Relaxed crystal structures

Cs2NaFeF6 (R-3m), relaxed in r2SCAN:
{"group": "R-3m", "cell": {"a": 6.254, "c": 30.402}, "sites": [["Cs", "6c", 0, 0, 0.1277], ["Cs", "6c", 0, 0, 0.2825], ["Na", "6c", 0, 0, 0.4035], ["Fe", "3a", 0, 0, 0], ["Fe", "3b", 0, 0, 0.5], ["F", "18h", 0.1433, 0.8567, 0.4614], ["F", "18h", 0.1483, 0.8517, 0.0365]]}

Cs2NaFeAs2 (Ibam), relaxed in r2SCAN:
{"group": "Ibam", "cell": {"a": 6.862, "b": 16.669, "c": 6.418}, "sites": [["Fe", "4a", 0, 0, 0.25], ["Na", "4b", 0.5, 0, 0.25], ["As", "8j", 0.1948, 0.0809, 0], ["Cs", "8j", 0.7265, 0.1744, 0]]}

CsNaMn2As2 (P4/nmm), relaxed in r2SCAN:
{"group": "P4/nmm", "origin": 2, "cell": {"a": 4.295, "c": 16.292}, "sites": [["Mn", "4f", 0.75, 0.25, 0.2125], ["As", "2c", 0.25, 0.25, 0.1235], ["As", "2c", 0.25, 0.25, 0.6997], ["Na", "2c", 0.25, 0.25, 0.9386], ["Cs", "2c", 0.25, 0.25, 0.4096]]}

Cs2NaFe3As4 (Ibam), relaxed in r2SCAN:
{"group": "Ibam", "cell": {"a": 12.526, "b": 14.838, "c": 5.79}, "sites": [["Fe", "4a", 0, 0, 0.25], ["Fe", "8f", 0.2286, 0, 0.25], ["Na", "4b", 0.5, 0, 0.25], ["As", "8j", 0.1112, 0.0904, 0], ["As", "8j", 0.6684, 0.0899, 0], ["Cs", "8j", 0.3783, 0.2416, 0]]}

Cs2NaFe3As4 (Ibam), relaxed in r2SCAN:
{"group": "Ibam", "cell": {"a": 12.604, "b": 15.005, "c": 6.134}, "sites": [["Fe", "4a", 0, 0, 0.25], ["Fe", "8f", 0.2352, 0, 0.25], ["Na", "4b", 0.5, 0, 0.25], ["As", "8j", 0.1158, 0.0927, 0], ["As", "8j", 0.6609, 0.0945, 0], ["Cs", "8j", 0.3781, 0.2441, 0]]}

CsNa2FeAs2 (C2/m), relaxed in r2SCAN:
{"group": "I2/m", "cell": {"a": 7.007, "b": 6.216, "c": 15.117, "beta": 97.92}, "sites": [["Fe", "4g", 0, 0.2458, 0], ["Na", "4h", 0.5, 0.2522, 0], ["As", "4i", 0.2221, 0, 0.0975], ["As", "4i", 0.8259, 0.5, 0.0827], ["Na", "4i", 0.2122, 0.5, 0.1747], ["Cs", "4i", 0.7706, 0, 0.1859]]}

CsNa2FeAs2 (C2/m), relaxed in r2SCAN:
{"group": "I2/m", "cell": {"a": 7.08, "b": 6.403, "c": 14.968, "beta": 97.73}, "sites": [["Fe", "4g", 0, 0.2426, 0], ["Na", "4h", 0.5, 0.2534, 0], ["As", "4i", 0.226, 0, 0.0984], ["As", "4i", 0.8218, 0.5, 0.0808], ["Na", "4i", 0.2072, 0.5, 0.1758], ["Cs", "4i", 0.7744, 0, 0.1863]]}

Cs2NaMoF6 (P-6m2), relaxed in r2SCAN:
{"group": "P-6m2", "cell": {"a": 6.404, "c": 10.218}, "sites": [["Mo", "2h", "1/3", "2/3", 0.1196], ["Na", "2i", "2/3", "1/3", 0.3654], ["Cs", "2g", 0, 0, 0.2936], ["Cs", "1e", "2/3", "1/3", 0], ["Cs", "1d", "1/3", "2/3", 0.5], ["F", "3j", 0.1754, 0.8246, 0], ["F", "6n", 0.4855, 0.5145, 0.2243], ["F", "3k", 0.8241, 0.1759, 0.5]]}

CsNa2Mn3As3 (P4/nmm), relaxed in r2SCAN:
{"group": "P4/nmm", "origin": 2, "cell": {"a": 4.252, "c": 23.422}, "sites": [["Mn", "2a", 0.75, 0.25, 0], ["Mn", "4f", 0.75, 0.25, 0.2976], ["As", "2c", 0.25, 0.25, 0.0626], ["As", "2c", 0.25, 0.25, 0.7651], ["As", "2c", 0.25, 0.25, 0.3593], ["Na", "2c", 0.25, 0.25, 0.8942], ["Na", "2c", 0.25, 0.25, 0.1917], ["Cs", "2c", 0.25, 0.25, 0.5637]]}

CsNaCr2As2 (P4/nmm), relaxed in r2SCAN:
{"group": "P4/nmm", "origin": 2, "cell": {"a": 4.424, "c": 18.548}, "sites": [["Cr", "4f", 0.75, 0.25, 0.1797], ["As", "2c", 0.25, 0.25, 0.1077], ["As", "2c", 0.25, 0.25, 0.7515], ["Na", "2c", 0.25, 0.25, 0.9472], ["Cs", "2c", 0.25, 0.25, 0.3569]]}

Cs2NaCoAs2 (C2/m), relaxed in r2SCAN:
{"group": "C2/m", "cell": {"a": 17.676, "b": 6.506, "c": 6.875, "beta": 112.59}, "sites": [["Cs", "4i", 0.1724, 0, 0.9391], ["Cs", "4i", 0.3269, 0, 0.5968], ["Na", "4g", 0, 0.248, 0], ["Co", "4h", 0, 0.2716, 0.5], ["As", "4i", 0.0725, 0, 0.3874], ["As", "4i", 0.4203, 0, 0.226]]}

CsNa2Mn3As3 (P4/nmm), relaxed in r2SCAN:
{"group": "P4/nmm", "origin": 2, "cell": {"a": 4.227, "c": 24.877}, "sites": [["Mn", "2a", 0.75, 0.25, 0], ["Mn", "4f", 0.75, 0.25, 0.3596], ["As", "2c", 0.25, 0.25, 0.0581], ["As", "2c", 0.25, 0.25, 0.7009], ["As", "2c", 0.25, 0.25, 0.4188], ["Cs", "2c", 0.25, 0.25, 0.866], ["Na", "2c", 0.25, 0.25, 0.2641], ["Na", "2c", 0.25, 0.25, 0.5405]]}

CsNa2Mn3As3 (P4/nmm), relaxed in r2SCAN:
{"group": "P4/nmm", "origin": 2, "cell": {"a": 4.409, "c": 22.374}, "sites": [["Mn", "2a", 0.75, 0.25, 0], ["Mn", "4f", 0.75, 0.25, 0.2974], ["Na", "4f", 0.75, 0.25, 0.1488], ["As", "2c", 0.25, 0.25, 0.0615], ["As", "2c", 0.25, 0.25, 0.7639], ["As", "2c", 0.25, 0.25, 0.36], ["Cs", "2c", 0.25, 0.25, 0.5626]]}
